Relaxed structures: Cmcm SrSn(010) on Pnma Ni2Si(101)

4 cells of SrSn(010) on 3 of Ni2Si(101), with [001] along [1-1-1]; the film is strained by +4.0% and +0.0% in the plane and −0.9% along its normal. The learned potential PET-MAD placed the film on the substrate, for up to three pairs of terminations. DFT then relaxed up to 6 Å on each side of the interface, with the rest of the substrate held and the rest of the film rigid, and the same atoms of each slab alone.

The strained slab of Cmcm SrSn(010) alone (16 Sn and 16 Sr atoms), relaxed in r2SCAN+rVV10:
32
Lattice="3.698 8.5488 0 -11.094 0 0 0 0 22.4" pbc="T T F"
Sr -5.125 0.748 6.673
Sr -9.748 2.885 6.673
Sr -3.276 5.022 6.673
Sr -7.899 7.16 6.673
Sn -1.89 1.816 7.187
Sn -6.512 3.954 7.187
Sn -0.041 6.091 7.187
Sn -4.663 8.228 7.187
Sn -7.437 1.816 9.127
Sn -0.966 3.954 9.127
Sn -5.588 6.091 9.127
Sn 0.883 8.228 9.127
Sr -10.673 0.747 9.823
Sr -4.201 2.884 9.823
Sr -8.824 5.022 9.823
Sr -2.352 7.159 9.823
Sr -7.439 1.812 12.563
Sr -0.968 3.949 12.563
Sr -5.59 6.086 12.563
Sr 0.881 8.223 12.563
Sn -10.672 0.748 13.252
Sn -4.201 2.885 13.252
Sn -8.823 5.022 13.252
Sn -2.352 7.159 13.252
Sn -5.124 0.747 15.184
Sn -9.746 2.884 15.184
Sn -3.275 5.021 15.184
Sn -7.897 7.159 15.184
Sr -1.89 1.812 15.675
Sr -6.513 3.95 15.675
Sr -0.041 6.087 15.675
Sr -4.664 8.224 15.675

The interface (72 Ni, 36 Si, 16 Sn and 16 Sr atoms), relaxed in r2SCAN+rVV10:
140
Lattice="3.698 8.5488 0 -11.094 0 0 0 0 35.84" pbc="T T F"
Si -6.47 2.954 6.952
Si -2.772 2.954 6.952
Si 0.926 2.954 6.952
Ni -8.319 1.335 7.233
Ni -4.62 1.335 7.233
Ni -0.923 1.335 7.233
Ni -4.618 7.258 7.52
Ni -0.92 7.258 7.52
Ni 2.778 7.258 7.52
Ni -6.471 5.243 7.55
Ni -2.773 5.243 7.55
Ni 0.925 5.243 7.55
Si -6.467 8.526 7.576
Si -2.769 8.526 7.576
Si 0.929 8.526 7.576
Ni -8.32 3.58 8.088
Ni -4.622 3.58 8.088
Ni -0.924 3.58 8.088
Ni -10.17 1.874 8.986
Ni -6.472 1.874 8.986
Ni -2.774 1.874 8.986
Si -8.319 5.613 9.035
Si -4.621 5.613 9.035
Si -0.923 5.613 9.035
Ni -6.47 6.948 9.348
Ni -2.772 6.948 9.348
Ni 0.926 6.948 9.348
Ni -8.321 0.247 9.46
Ni -4.623 0.247 9.46
Ni -0.925 0.247 9.46
Ni -6.47 4.3 9.834
Ni -2.772 4.3 9.834
Ni 0.926 4.3 9.834
Si -8.32 2.557 10.143
Si -4.622 2.557 10.143
Si -0.924 2.557 10.143
Si -10.169 0.142 10.825
Si -6.471 0.142 10.825
Si -2.773 0.142 10.825
Ni -4.623 6.946 11.107
Ni -0.925 6.946 11.107
Ni 2.773 6.946 11.107
Ni -6.473 2.444 11.508
Ni -2.775 2.444 11.508
Ni 0.923 2.444 11.508
Ni -8.32 4.376 11.545
Ni -4.622 4.376 11.545
Ni -0.924 4.376 11.545
Si -6.471 5.721 11.716
Si -2.773 5.721 11.716
Si 0.925 5.721 11.716
Ni -8.32 0.786 12.011
Ni -4.622 0.786 12.011
Ni -0.924 0.786 12.011
Ni -6.464 7.722 12.911
Ni -2.783 7.723 12.915
Ni 0.929 7.721 12.888
Si -8.323 2.77 13.2
Si -4.63 2.765 13.181
Si -0.912 2.765 13.151
Ni -6.486 4.146 13.362
Ni -2.784 4.14 13.366
Ni 0.95 4.152 13.358
Ni -4.646 6.058 13.44
Ni -0.893 6.072 13.435
Ni -8.32 6.061 13.462
Ni -10.172 1.595 13.948
Ni -6.477 1.608 13.936
Ni -2.764 1.591 13.893
Si -4.628 8.408 14.125
Si -0.934 8.393 14.092
Si 2.787 8.362 14.102
Si -2.767 5.934 14.734
Si -6.478 5.856 14.831
Si 0.94 5.858 14.859
Ni -0.9 4.084 15.024
Ni -4.665 4.085 15.109
Ni -8.31 4.094 15.168
Ni 0.897 8.179 15.427
Ni -2.771 8.189 15.513
Ni -6.44 8.168 15.555
Ni -0.929 1.401 15.699
Ni -8.288 1.537 15.702
Ni -4.644 1.505 15.659
Si -2.781 2.758 15.946
Ni -4.608 6.531 15.944
Si 0.928 2.776 16.03
Ni -0.951 6.494 15.971
Ni 2.806 6.582 15.994
Si -6.473 2.867 16.107
Ni -2.779 4.856 16.695
Ni 0.885 4.832 16.867
Ni -6.455 4.96 16.918
Si -4.61 8.426 17.228
Ni -0.97 3.198 17.314
Si -0.939 8.387 17.252
Si 2.771 8.46 17.448
Ni -4.576 3.256 17.517
Ni -10.148 1.187 17.601
Ni -6.414 1.193 17.606
Ni -2.832 1.157 17.59
Ni -8.349 3.234 17.64
Ni 0.921 7.085 17.567
Ni -2.761 7.12 17.851
Si -1.017 5.366 18.017
Si -8.369 5.535 18.042
Si -4.502 5.551 17.975
Ni -6.452 7.196 18.057
Sn -4.552 1.642 19.572
Sr -1.203 2.472 19.928
Sr -7.857 0.502 20.114
Sr -6.161 4.561 20.132
Sr 0.58 6.971 20.216
Sn -2.713 5.891 20.382
Sn -9.249 3.634 20.518
Sn -7.304 7.842 20.572
Sn -3.618 3.573 22.217
Sn -1.777 7.881 22.488
Sn -10.044 1.415 22.578
Sn -8.209 5.695 22.559
Sr -2.213 0.444 23.115
Sr -0.415 4.653 23.072
Sr -6.803 2.494 23.152
Sr -4.96 6.772 23.158
Sr -10.079 1.457 25.879
Sr -3.608 3.594 25.879
Sr -8.23 5.731 25.879
Sr -1.759 7.868 25.879
Sn -2.218 0.393 26.568
Sn -6.841 2.53 26.568
Sn -0.369 4.667 26.568
Sn -4.992 6.804 26.568
Sn -7.764 0.392 28.5
Sn -1.292 2.529 28.5
Sn -5.915 4.666 28.5
Sn 0.556 6.803 28.5
Sr -4.53 1.457 28.992
Sr -9.153 3.595 28.992
Sr -2.681 5.732 28.992
Sr -7.304 7.869 28.992

The interface (72 Ni, 36 Si, 16 Sn and 16 Sr atoms), relaxed in r2SCAN+rVV10:
140
Lattice="3.698 8.5488 0 -11.094 0 0 0 0 35.84" pbc="T T F"
Ni -8.321 3.513 6.732
Ni -4.623 3.513 6.732
Ni -0.925 3.513 6.732
Ni -10.167 1.841 7.402
Ni -6.47 1.841 7.402
Ni -2.772 1.841 7.402
Si -8.32 5.562 7.692
Si -4.622 5.562 7.692
Si -0.924 5.562 7.692
Ni -8.319 0.141 7.801
Ni -4.621 0.141 7.801
Ni -0.923 0.141 7.801
Ni -6.471 6.814 7.905
Ni -2.773 6.814 7.905
Ni 0.925 6.814 7.905
Ni -6.471 4.253 8.167
Ni -2.773 4.253 8.167
Ni 0.925 4.253 8.167
Si -8.318 2.387 8.569
Si -4.62 2.387 8.569
Si -0.922 2.387 8.569
Si -10.168 0.18 9.123
Si -6.47 0.18 9.123
Si -2.772 0.18 9.123
Ni -4.623 6.994 9.598
Ni -0.925 6.994 9.598
Ni 2.773 6.994 9.598
Ni -6.471 2.462 9.945
Ni -2.773 2.462 9.945
Ni 0.925 2.462 9.945
Ni -8.32 4.328 9.922
Ni -4.622 4.328 9.922
Ni -0.924 4.328 9.922
Si -6.47 5.694 10.082
Si -2.772 5.694 10.082
Si 0.926 5.694 10.082
Ni -8.319 0.793 10.431
Ni -4.622 0.793 10.431
Ni -0.923 0.793 10.431
Ni -6.472 7.696 11.261
Ni -2.774 7.696 11.261
Ni 0.924 7.696 11.261
Si -8.32 2.76 11.62
Si -4.622 2.76 11.62
Si -0.924 2.76 11.62
Ni -6.471 4.123 11.785
Ni -2.773 4.123 11.785
Ni 0.925 4.123 11.785
Ni -8.322 6.021 11.861
Ni -4.624 6.021 11.861
Ni -0.926 6.021 11.861
Ni -10.169 1.52 12.209
Ni -6.471 1.52 12.209
Ni -2.773 1.52 12.209
Si -4.622 8.341 12.486
Si -0.924 8.341 12.486
Si 2.774 8.341 12.486
Si 0.919 5.9 13.235
Si -6.45 5.873 13.261
Si -2.788 5.871 13.276
Ni -8.324 4.161 13.544
Ni -4.603 4.152 13.535
Ni -0.943 4.143 13.55
Ni -6.463 8.152 13.842
Ni -2.795 8.171 13.841
Ni -8.312 1.57 13.928
Ni -4.611 1.573 13.932
Ni 0.937 8.209 13.879
Ni -0.939 1.584 13.955
Si -6.461 2.941 14.122
Si 0.923 2.907 14.108
Si -2.78 2.903 14.207
Ni 2.771 6.539 14.408
Ni -0.923 6.558 14.393
Ni -4.622 6.519 14.52
Ni 0.893 4.827 15.288
Ni -6.446 4.888 15.324
Ni -2.794 4.881 15.355
Si -0.918 8.541 15.622
Si 2.762 8.507 15.563
Ni -10.14 1.302 15.667
Ni -6.45 1.33 15.717
Si -4.597 8.527 15.651
Ni -2.795 1.33 15.897
Ni -8.223 3.218 15.916
Ni -4.614 3.205 15.909
Ni -1.037 3.267 15.996
Ni -2.708 7.21 16.131
Ni 0.862 7.226 16.163
Ni -6.46 7.282 16.192
Si -8.385 5.535 16.444
Si -0.904 5.632 16.509
Si -4.608 5.459 16.664
Si 0.919 3.058 17.147
Si -6.394 3.074 17.39
Ni -0.658 1.278 17.496
Si -2.851 3.145 17.481
Si -6.453 0.246 17.706
Ni -8.588 1.371 17.663
Ni 2.692 7.415 17.731
Ni 0.934 5.257 17.836
Ni -6.647 5.419 17.81
Ni -4.542 7.386 17.853
Si -2.737 0.325 17.991
Ni -4.628 1.629 17.99
Ni -2.63 5.387 17.953
Ni -0.892 7.46 18
Si -6.484 8.319 18.465
Sn -8.335 3.837 19.209
Sr -0.426 2.66 20.014
Sr -4.894 4.769 19.985
Sn -1.623 5.986 20.338
Sr 1.666 6.963 20.332
Sr -7.068 0.805 20.442
Sn -3.671 1.576 20.652
Sn -6.338 8.041 21.176
Sn -2.678 3.856 22.54
Sn -0.91 8.028 22.587
Sn -7.332 5.778 22.694
Sn -9.208 1.768 22.791
Sr -1.355 0.65 23.341
Sr 0.517 4.831 23.279
Sr -5.912 2.767 23.359
Sr -4.081 6.924 23.357
Sr -9.174 1.655 26.087
Sr -2.703 3.792 26.087
Sr -7.325 5.929 26.087
Sr -0.853 8.066 26.087
Sn -1.313 0.591 26.776
Sn -5.936 2.728 26.776
Sn 0.536 4.865 26.776
Sn -4.087 7.002 26.776
Sn -6.859 0.59 28.708
Sn -0.387 2.727 28.708
Sn -5.01 4.864 28.708
Sn 1.462 7.002 28.708
Sr -3.625 1.655 29.2
Sr -8.248 3.793 29.2
Sr -1.776 5.93 29.2
Sr -6.399 8.067 29.2
